Relaxed surfaces of ZnBeSe2 (I-42d)

Miller indices refer to the conventional cell with roughly a = 5.5 Å, c = 10.8 Å. A slab's termination, or an adsorbate's site, needn't be the most stable one. Unless it was free, the lattice is the bulk crystal's, which may come from another functional.

A (110) slab with NH3 added as an adsorbate (4 Be, 3 H, 1 N, 8 Se and 4 Zn atoms), relaxed in r2SCAN with the first 8 atoms held:
20
Lattice="6.5915 0 0 -2.1131 6.2436 0 0 0 19.9438" pbc="T T F"
Se 2.406 5.531 5.588
Se -0.06 2.23 5.797
Be 6.365 0.128 6.312
Zn 2.023 3.287 6.281
Be -0.967 3.048 7.655
Se -0.998 5.318 7.659
Zn 1.304 6.184 7.652
Se 3.489 2.37 7.936
Se 0.191 2.37 9.523
Be 2.34 3.06 9.778
Se 2.277 5.324 9.753
Zn -2.003 6.171 9.768
Zn 5.303 3.308 11.153
Be 1.208 6.225 11.528
Se 3.235 2.249 11.66
Se -0.918 5.542 11.86
H 2.173 4.604 12.846
H 3.132 5.913 12.797
N 2.153 5.625 12.859
H 1.797 5.919 13.763

A (110) slab with NH3 added as an adsorbate (4 Be, 3 H, 1 N, 8 Se and 4 Zn atoms), relaxed in r2SCAN with the first 8 atoms held:
20
Lattice="6.5915 0 0 -2.1131 6.2436 0 0 0 19.9438" pbc="T T F"
Se 2.406 5.531 5.588
Se -0.06 2.23 5.797
Be 6.365 0.128 6.312
Zn 2.023 3.287 6.281
Be -0.967 3.048 7.655
Se -0.998 5.318 7.659
Zn 1.304 6.184 7.652
Se 3.489 2.37 7.936
Se 0.182 2.379 9.504
Be 2.323 3.046 9.767
Se 2.29 5.322 9.796
Zn -1.997 6.186 9.761
Be 3.044 0.14 11.126
Zn 5.529 3.103 11.456
Se 3.253 2.234 11.625
Se -0.898 5.508 11.826
H 0.018 1.284 13.019
H 0.967 2.598 12.994
N -0.008 2.303 13.056
H -0.375 2.588 13.956

A (110) slab (4 Be, 8 Se and 4 Zn atoms), relaxed in r2SCAN with the first 8 atoms held:
16
Lattice="6.5915 0 0 -2.1131 6.2436 0 0 0 19.9438" pbc="T T F"
Se 2.406 5.531 5.588
Se -0.06 2.23 5.797
Be 6.365 0.128 6.312
Zn 2.023 3.287 6.281
Be -0.967 3.048 7.655
Se -0.998 5.318 7.659
Zn 1.304 6.184 7.652
Se 3.489 2.37 7.936
Se 0.195 2.372 9.509
Be 2.33 3.051 9.788
Se 2.304 5.321 9.783
Zn -1.985 6.186 9.796
Be 3.072 0.131 11.129
Zn 5.321 3.291 11.163
Se 3.238 2.232 11.646
Se -0.884 5.533 11.859
